Relaxed structures from a DFT study of Lu-Si divacancy in LuSi (Cmcm)

They can include metastable forms and reference structures, such as a clean host or a free molecule. Learned potentials proposed many of the starting structures, and made any amorphous part.

A periodic cell (47 Lu and 47 Si atoms), relaxed in r2SCAN:
94
Lattice="-8.2702 10.2317 0 8.2702 10.2317 0 8.2702 0 -11.2452" pbc="T T T"
Lu 6.203 3.728 -10.334
Lu 10.351 3.676 -10.317
Si 4.186 5.904 -10.339
Si 8.22 5.904 -10.34
Lu 4.16 8.783 -10.261
Lu 8.246 8.783 -10.261
Lu 12.394 8.799 -10.325
Si 6.203 10.94 -10.316
Si 2.088 11.034 -10.313
Si 10.318 11.034 -10.313
Si 14.473 11.04 -10.322
Lu 6.203 13.887 -10.302
Lu 10.325 13.907 -10.316
Si 4.138 16.151 -10.308
Si 8.268 16.151 -10.308
Lu 8.283 19.031 -10.324
Lu 2.077 6.556 -8.452
Lu 10.329 6.556 -8.452
Lu 0.01 11.677 -8.459
Lu 12.396 11.678 -8.459
Si 6.203 19.669 -8.458
Si 4.125 4.32 -8.445
Si 8.282 4.321 -8.445
Lu 6.203 6.553 -8.41
Si 2.078 9.431 -8.438
Si 6.203 9.433 -8.407
Si 10.328 9.431 -8.438
Lu 4.165 11.669 -8.426
Lu 8.242 11.669 -8.426
Si 4.136 14.546 -8.432
Si 8.27 14.546 -8.432
Lu 6.203 16.788 -8.438
Lu 2.068 3.683 -6.56
Lu 6.203 3.684 -6.572
Si 4.13 5.924 -6.559
Si 8.277 5.924 -6.559
Lu 0.003 8.801 -6.574
Si 2.068 11.043 -6.56
Si 10.338 11.043 -6.56
Si -2.067 11.06 -6.619
Lu 2.068 13.915 -6.561
Si 4.13 16.156 -6.562
Si 8.276 16.156 -6.562
Lu 4.133 19.033 -6.575
Lu 4.133 8.801 -6.546
Lu 8.274 8.801 -6.546
Si 6.203 11.06 -6.502
Lu 6.203 13.916 -6.549
Lu 4.165 1.438 -4.694
Si 0.011 4.32 -4.676
Si 4.136 4.314 -4.689
Lu 2.059 6.556 -4.669
Lu 6.203 6.557 -4.683
Si -2.067 9.433 -4.714
Si 2.058 9.431 -4.683
Si 6.203 9.437 -4.663
Si 10.349 9.431 -4.683
Lu -0.029 11.669 -4.694
Lu 4.126 11.677 -4.662
Lu 8.28 11.677 -4.662
Si 0 14.546 -4.689
Si 4.125 14.552 -4.676
Lu 2.077 16.788 -4.669
Lu 6.203 16.785 -4.711
Lu -4.11 8.782 -2.86
Lu -0.025 8.782 -2.86
Si 2.088 0.802 -2.808
Lu 2.081 3.675 -2.805
Si -0.05 5.904 -2.782
Si 4.138 5.919 -2.813
Lu 4.124 8.799 -2.796
Lu 8.283 8.799 -2.796
Si -2.067 10.94 -2.804
Si 2.048 11.034 -2.808
Si 6.203 11.04 -2.798
Lu -2.067 13.887 -2.819
Lu 2.055 13.907 -2.805
Lu 6.203 13.959 -2.788
Si 4.186 16.136 -2.781
Si -0.002 16.151 -2.813
Lu 0.013 1.452 -0.938
Si 0.01 4.321 -0.939
Si 4.148 4.301 -0.938
Lu 2.083 6.55 -0.938
Si -6.129 9.415 -0.938
Si 1.995 9.414 -0.938
Si 6.203 9.442 -0.938
Lu -4.093 11.653 -0.938
Lu -0.041 11.653 -0.938
Lu 4.123 11.684 -0.938
Si -0.012 14.533 -0.938
Si 4.126 14.553 -0.938
Lu -2.067 16.788 -0.938
Lu 2.054 16.781 -0.938

A periodic cell (47 Lu and 47 Si atoms), relaxed in r2SCAN:
94
Lattice="-8.2702 10.2317 0 8.2702 10.2317 0 8.2702 0 -11.2452" pbc="T T T"
Lu 6.263 3.749 -10.341
Lu 10.306 3.692 -10.311
Si 4.243 5.906 -10.339
Si 12.355 5.917 -10.307
Lu 4.158 8.776 -10.317
Lu 8.254 8.813 -10.303
Lu 12.394 8.791 -10.313
Si 2.071 11.035 -10.315
Si 6.204 11.045 -10.308
Si 10.329 11.032 -10.315
Si 14.473 11.056 -10.313
Lu 6.196 13.916 -10.3
Lu 10.344 13.908 -10.312
Si 8.266 16.151 -10.306
Lu 8.265 19.029 -10.312
Lu 2.086 6.549 -8.457
Si 4.144 4.316 -8.446
Si 8.271 4.36 -8.423
Lu 6.231 6.549 -8.367
Lu 10.3 6.553 -8.412
Si 2.075 9.425 -8.443
Si 6.199 9.419 -8.448
Si 10.331 9.436 -8.439
Lu 0.002 11.684 -8.44
Lu 4.128 11.666 -8.434
Lu 8.269 11.669 -8.43
Lu 12.411 11.679 -8.442
Si 4.122 14.542 -8.435
Si 8.271 14.55 -8.442
Lu 6.188 16.788 -8.443
Si 6.2 19.671 -8.441
Lu 2.076 3.68 -6.579
Si 4.136 5.921 -6.564
Lu -0.001 8.799 -6.571
Lu 4.134 8.794 -6.561
Lu 8.271 8.789 -6.576
Si -2.067 11.042 -6.566
Si 2.067 11.029 -6.559
Si 6.199 11.046 -6.556
Si 10.344 11.037 -6.564
Lu 2.042 13.908 -6.563
Lu 6.197 13.908 -6.584
Si 4.119 16.151 -6.561
Si 8.275 16.154 -6.576
Lu 4.132 19.026 -6.574
Lu 6.225 3.675 -6.545
Si 8.278 5.904 -6.523
Lu 4.139 1.429 -4.686
Si 0.008 4.322 -4.72
Si 4.137 4.305 -4.691
Lu 2.062 6.549 -4.683
Lu 6.202 6.556 -4.685
Si -2.07 9.413 -4.676
Si 2.057 9.425 -4.681
Si 6.202 9.434 -4.685
Si 10.345 9.419 -4.684
Lu 0 11.657 -4.667
Lu 4.131 11.671 -4.679
Lu 8.273 11.662 -4.706
Si 4.127 14.543 -4.677
Lu 2.077 16.779 -4.664
Lu 6.2 16.775 -4.719
Si 0.004 14.54 -4.645
Si 2.073 0.782 -2.814
Lu 2.07 3.658 -2.836
Si -0.04 5.878 -2.803
Si 4.134 5.918 -2.819
Lu -4.122 8.773 -2.802
Lu -0.017 8.774 -2.81
Lu 4.134 8.792 -2.805
Lu 8.267 8.796 -2.805
Si -2.067 11.035 -2.81
Si 2.063 11.026 -2.804
Si 6.204 11.04 -2.815
Lu -2.07 13.911 -2.808
Lu 2.066 13.901 -2.789
Lu 6.227 13.957 -2.779
Si -0.003 16.15 -2.798
Si 4.182 16.122 -2.786
Si 0.063 4.321 -0.976
Lu 2.065 6.527 -0.979
Lu 0.003 1.456 -0.942
Si 4.133 4.306 -0.938
Si -6.194 9.417 -0.935
Si 2.047 9.406 -0.94
Si 6.199 9.436 -0.938
Si -2.065 9.468 -0.934
Lu -4.135 11.67 -0.941
Lu -0.005 11.669 -0.937
Lu 4.139 11.682 -0.938
Si -0.009 14.547 -0.926
Si 4.14 14.549 -0.934
Lu -2.081 16.786 -0.927
Lu 2.057 16.775 -0.929

A periodic cell (47 Lu and 47 Si atoms), relaxed in r2SCAN:
94
Lattice="-8.2702 10.2317 0 8.2702 10.2317 0 8.2702 0 -11.2452" pbc="T T T"
Lu 6.139 3.748 -10.342
Lu 10.338 3.675 -10.329
Si 4.136 5.852 -10.294
Si 8.219 5.899 -10.341
Lu 4.156 8.757 -10.315
Lu 8.251 8.78 -10.322
Lu 12.409 8.8 -10.315
Si 2.075 11.025 -10.318
Si 6.206 11.043 -10.309
Si 10.335 11.025 -10.31
Si 14.472 11.049 -10.307
Lu 6.221 13.919 -10.313
Lu 10.379 13.911 -10.287
Si 4.143 16.151 -10.318
Si 8.283 16.16 -10.305
Lu 8.277 19.032 -10.313
Si 8.257 4.314 -8.457
Lu 10.323 6.548 -8.47
Si 4.135 14.547 -8.454
Si 4.118 4.332 -8.399
Lu 6.175 6.545 -8.419
Lu 2.087 6.556 -8.426
Si 2.078 9.434 -8.438
Si 6.204 9.42 -8.446
Si 10.326 9.421 -8.444
Lu 0.002 11.677 -8.449
Lu 4.137 11.666 -8.438
Lu 8.272 11.668 -8.439
Lu 12.403 11.678 -8.445
Si 8.283 14.545 -8.435
Lu 6.21 16.79 -8.445
Si 6.208 19.67 -8.443
Si 8.272 5.922 -6.569
Lu 0 8.797 -6.566
Lu 8.27 8.797 -6.556
Si -2.066 11.047 -6.569
Si 2.066 11.034 -6.561
Si 6.204 11.047 -6.553
Si 10.336 11.033 -6.56
Lu 2.061 13.907 -6.58
Lu 6.203 13.907 -6.579
Si 4.129 16.151 -6.61
Si 8.272 16.154 -6.552
Lu 4.136 19.034 -6.586
Lu 2.062 3.675 -6.542
Lu 6.202 3.675 -6.542
Si 4.129 5.92 -6.511
Lu 4.136 8.803 -6.536
Lu 4.137 1.434 -4.684
Si -0.013 4.314 -4.665
Si 4.135 4.315 -4.668
Lu 2.053 6.547 -4.652
Lu 6.21 6.558 -4.676
Si -2.067 9.42 -4.676
Si 2.056 9.421 -4.678
Si 6.208 9.438 -4.679
Si 10.348 9.434 -4.684
Lu 0.002 11.668 -4.683
Lu 4.133 11.678 -4.676
Lu 8.272 11.677 -4.672
Si 0.012 14.544 -4.687
Si 4.118 14.563 -4.723
Lu 2.087 16.788 -4.695
Lu 6.175 16.776 -4.702
Si 2.075 0.793 -2.804
Lu 2.068 3.675 -2.792
Si -0.051 5.899 -2.781
Si 4.143 5.919 -2.804
Lu -4.114 8.757 -2.807
Lu -0.019 8.78 -2.799
Lu 4.138 8.8 -2.807
Lu 8.277 8.8 -2.809
Si -2.064 11.042 -2.812
Si 2.064 11.025 -2.812
Si 6.202 11.049 -2.814
Lu -2.049 13.919 -2.808
Lu 2.109 13.91 -2.835
Lu 6.139 13.98 -2.78
Si 4.136 16.083 -2.827
Si 0.013 16.159 -2.816
Lu -0.008 1.46 -0.938
Si -0.028 4.322 -0.938
Si 4.154 4.319 -0.938
Lu 2.088 6.546 -0.938
Si -6.186 9.406 -0.938
Si 2.06 9.416 -0.938
Si 6.206 9.439 -0.938
Si -2.066 9.478 -0.938
Lu 4.133 11.638 -0.938
Lu -4.126 11.673 -0.938
Lu 0.01 11.683 -0.938
Si 0.057 14.549 -0.938
Lu -2.054 16.794 -0.938
Lu 2.095 16.758 -0.938

A periodic cell (47 Lu and 47 Si atoms), relaxed in r2SCAN:
94
Lattice="-8.2702 10.2317 0 8.2702 10.2317 0 8.2702 0 -11.2452" pbc="T T T"
Lu 10.342 3.677 -10.307
Lu 6.154 3.75 -10.335
Si 8.172 5.907 -10.333
Lu 4.162 8.812 -10.299
Lu 8.258 8.777 -10.313
Lu 12.42 8.799 -10.308
Si 2.086 11.032 -10.311
Si 6.212 11.045 -10.303
Si 10.345 11.036 -10.31
Si 14.483 11.058 -10.309
Lu 6.219 13.917 -10.295
Lu 10.379 13.925 -10.306
Si 8.33 16.15 -10.303
Si 4.149 16.153 -10.302
Lu 8.292 19.023 -10.309
Lu 10.329 6.55 -8.453
Si 8.271 4.316 -8.441
Si 4.145 4.362 -8.418
Lu 6.185 6.55 -8.361
Lu 2.115 6.555 -8.408
Si 2.085 9.438 -8.434
Si 6.216 9.419 -8.443
Si 10.34 9.426 -8.439
Lu 0.004 11.68 -8.438
Lu 4.146 11.67 -8.426
Lu 8.287 11.667 -8.43
Lu 12.413 11.685 -8.434
Si 8.293 14.542 -8.43
Si 4.144 14.551 -8.438
Lu 6.228 16.789 -8.44
Si 6.216 19.673 -8.438
Lu 2.103 3.678 -6.558
Si 8.279 5.922 -6.559
Lu 0.014 8.796 -6.57
Lu 4.145 8.79 -6.571
Lu 8.282 8.795 -6.557
Si -2.058 11.043 -6.561
Si 2.072 11.038 -6.56
Si 6.216 11.047 -6.552
Si 10.349 11.03 -6.555
Lu 2.069 13.913 -6.574
Lu 6.218 13.909 -6.58
Si 4.14 16.155 -6.572
Si 8.296 16.152 -6.557
Lu 4.147 19.032 -6.567
Lu 6.191 3.677 -6.54
Si 4.137 5.905 -6.518
Lu 4.145 1.426 -4.662
Si 0.018 4.312 -4.672
Lu 2.068 6.548 -4.659
Lu 6.213 6.557 -4.68
Si -2.055 9.413 -4.673
Si 2.07 9.42 -4.68
Si 6.214 9.435 -4.681
Si 10.358 9.425 -4.677
Lu 0.006 11.661 -4.681
Lu 4.142 11.664 -4.702
Lu 8.284 11.672 -4.675
Si 0.008 14.538 -4.686
Si 4.138 14.554 -4.715
Lu 2.084 16.781 -4.678
Lu 6.216 16.776 -4.716
Si 4.141 4.309 -4.639
Si 2.082 0.795 -2.8
Lu 2.079 3.671 -2.784
Si -0.037 5.891 -2.782
Si 4.148 5.919 -2.793
Lu -4.107 8.775 -2.806
Lu -0.004 8.774 -2.797
Lu 4.148 8.796 -2.801
Lu 8.282 8.794 -2.801
Si -2.057 11.036 -2.806
Si 2.072 11.015 -2.811
Si 6.211 11.041 -2.811
Lu -2.055 13.912 -2.804
Lu 2.076 13.892 -2.83
Lu 6.187 13.958 -2.774
Si 4.185 16.112 -2.798
Si 0.011 16.15 -2.814
Si 4.083 14.556 -0.969
Lu 2.08 16.76 -0.975
Lu 0.007 1.451 -0.934
Si 0.006 4.319 -0.93
Si 4.154 4.316 -0.921
Lu 2.088 6.545 -0.925
Si -6.171 9.406 -0.936
Si 2.068 9.418 -0.931
Si 6.217 9.438 -0.933
Si -2.06 9.47 -0.93
Lu -4.12 11.67 -0.933
Lu 0.011 11.671 -0.937
Lu 4.142 11.689 -0.939
Si 0.011 14.54 -0.934
Lu -2.044 16.787 -0.922

A periodic cell (47 Lu and 47 Si atoms), relaxed in r2SCAN:
94
Lattice="-8.2702 10.2317 0 8.2702 10.2317 0 8.2702 0 -11.2452" pbc="T T T"
Si 10.368 11.082 -10.359
Lu 6.253 3.689 -10.3
Lu 10.296 3.686 -10.3
Si 4.234 5.936 -10.296
Si 12.318 5.933 -10.302
Lu 4.147 8.805 -10.282
Lu 12.41 8.802 -10.338
Si 2.069 11.043 -10.309
Si 14.488 11.036 -10.319
Si 6.114 11.066 -10.299
Lu 6.176 13.901 -10.309
Lu 10.358 13.91 -10.313
Si 8.275 16.133 -10.31
Lu 8.283 19.024 -10.318
Si 8.155 8.427 -9.525
Lu 2.087 6.552 -8.452
Si 10.269 9.425 -8.526
Lu 8.239 11.582 -8.526
Lu 12.399 11.669 -8.465
Lu 6.188 16.782 -8.454
Si 6.192 19.659 -8.454
Si 4.16 4.309 -8.435
Si 8.27 4.35 -8.416
Lu 6.284 6.566 -8.398
Lu 10.227 6.568 -8.424
Si 2.08 9.428 -8.433
Si 6.201 9.446 -8.434
Lu 0.005 11.677 -8.437
Lu 4.137 11.682 -8.42
Si 8.269 14.536 -8.449
Si 4.105 14.559 -8.425
Lu 2.074 3.666 -6.59
Lu 6.22 3.671 -6.552
Si 4.154 5.91 -6.562
Lu 0.003 8.789 -6.571
Lu 4.158 8.779 -6.57
Si -2.074 11.033 -6.603
Si 2.068 11.041 -6.555
Si 10.321 11.021 -6.593
Lu 6.197 13.913 -6.566
Si 8.272 16.138 -6.586
Si 4.106 16.154 -6.57
Lu 4.089 19.016 -6.61
Si 8.27 5.856 -6.475
Lu 8.265 8.771 -6.541
Si 6.22 11.026 -6.535
Lu 2.047 13.905 -6.534
Lu 4.146 1.428 -4.697
Si 4.125 4.31 -4.678
Lu 6.195 6.541 -4.651
Lu 2.071 6.552 -4.698
Si -2.083 9.433 -4.737
Si 2.08 9.427 -4.693
Si 6.209 9.427 -4.666
Si 10.346 9.425 -4.683
Lu -0.023 11.653 -4.672
Lu 4.148 11.667 -4.684
Lu 8.281 11.668 -4.69
Si 4.142 14.546 -4.67
Si 8.274 14.521 -4.739
Lu 6.2 16.791 -4.691
Si 0 14.524 -4.619
Lu 2.08 16.779 -4.647
Lu -0.011 8.797 -2.902
Si 2.07 0.811 -2.817
Lu 2.038 3.688 -2.811
Si 0 5.921 -2.832
Si 4.103 5.926 -2.79
Lu -4.098 8.795 -2.833
Lu 4.12 8.799 -2.787
Lu 8.287 8.79 -2.792
Si -2.079 10.967 -2.82
Si 2.079 11.04 -2.81
Si 6.218 11.035 -2.812
Lu -2.087 13.889 -2.777
Lu 2.087 13.907 -2.775
Lu 6.243 13.926 -2.812
Si 0.004 16.142 -2.774
Si 4.187 16.162 -2.784
Lu 0.008 1.464 -0.935
Si 4.098 4.323 -0.928
Si 0.001 4.397 -0.922
Lu -1.935 6.612 -0.886
Lu 1.981 6.614 -0.926
Si -6.158 9.437 -0.939
Si 6.213 9.436 -0.943
Si 1.992 9.479 -0.937
Lu -0.059 11.586 -0.914
Lu -4.122 11.666 -0.945
Lu 4.167 11.695 -0.949
Si 0.001 14.518 -0.922
Si 4.181 14.566 -0.923
Lu -2.083 16.781 -0.919
Lu 2.102 16.791 -0.917

A periodic cell (47 Lu and 47 Si atoms), relaxed in r2SCAN:
94
Lattice="-8.2702 10.2317 0 8.2702 10.2317 0 8.2702 0 -11.2452" pbc="T T T"
Lu 6.3 3.845 -10.395
Si 4.215 5.936 -10.375
Lu 10.333 3.69 -10.315
Si 12.36 5.93 -10.311
Lu 4.217 8.818 -10.266
Lu 8.139 8.822 -10.275
Lu 12.385 8.802 -10.322
Si 6.208 11.035 -10.277
Si 10.32 11.048 -10.304
Si 2.101 11.053 -10.3
Si 14.488 11.078 -10.329
Lu 6.207 13.92 -10.298
Lu 10.355 13.921 -10.326
Si 8.283 16.161 -10.313
Lu 8.296 19.04 -10.322
Si 4.195 4.342 -8.473
Lu 2.119 6.577 -8.478
Lu 0.018 11.702 -8.456
Lu 12.421 11.694 -8.466
Lu 6.201 16.802 -8.451
Si 6.211 19.693 -8.467
Si 8.299 4.39 -8.449
Lu 6.257 6.601 -8.423
Lu 10.317 6.57 -8.411
Si 2.092 9.446 -8.433
Si 10.318 9.445 -8.442
Lu 4.154 11.701 -8.393
Lu 8.263 11.696 -8.4
Si 4.135 14.553 -8.433
Si 8.288 14.562 -8.445
Si 6.196 9.521 -8.344
Lu 2.11 3.69 -6.601
Lu 6.243 3.7 -6.585
Si 4.16 5.938 -6.569
Lu 0.008 8.805 -6.582
Si 10.37 11.042 -6.556
Si -2.055 11.066 -6.611
Lu 2.043 13.916 -6.567
Lu 6.213 13.931 -6.556
Si 4.13 16.159 -6.564
Si 8.297 16.163 -6.589
Lu 4.143 19.035 -6.59
Si 8.288 5.923 -6.53
Lu 4.132 8.812 -6.531
Lu 8.29 8.805 -6.547
Si 2.063 11.04 -6.54
Si 6.211 11.066 -6.486
Lu 4.189 1.428 -4.685
Si 0.042 4.318 -4.734
Si 4.16 4.317 -4.705
Lu 2.068 6.555 -4.682
Lu 6.211 6.564 -4.668
Si -2.061 9.425 -4.704
Si 2.035 9.422 -4.66
Si 6.209 9.432 -4.653
Si 10.397 9.415 -4.661
Lu -0.029 11.658 -4.664
Lu 8.312 11.66 -4.68
Si 0.003 14.545 -4.657
Si 4.125 14.537 -4.689
Lu 2.096 16.783 -4.656
Lu 6.214 16.775 -4.733
Lu 4.119 11.67 -4.646
Lu 2.112 3.65 -2.85
Si 2.122 0.779 -2.812
Si -0.026 5.846 -2.835
Si 4.135 5.92 -2.814
Lu -0.088 8.737 -2.786
Lu 4.117 8.794 -2.78
Lu 8.3 8.796 -2.789
Si -2.059 10.954 -2.791
Si 2.036 11.018 -2.792
Si 6.217 11.045 -2.801
Lu -2.062 13.891 -2.805
Lu 2.05 13.889 -2.803
Lu 6.24 13.946 -2.804
Si 4.192 16.076 -2.816
Si 0.007 16.151 -2.802
Lu -4.005 8.728 -2.747
Si 0.097 4.276 -1.009
Lu 2.034 6.533 -0.967
Si 4.127 14.502 -0.974
Lu 2.075 16.79 -0.95
Lu 0.04 1.446 -0.947
Si 4.145 4.314 -0.94
Si -6.106 9.427 -0.925
Si 1.966 9.41 -0.918
Si 6.211 9.453 -0.934
Lu -4.084 11.676 -0.93
Lu -0.042 11.67 -0.924
Lu 4.126 11.674 -0.941
Si -0.002 14.552 -0.928
Lu -2.07 16.797 -0.93
Si -2.075 7.018 -0.071
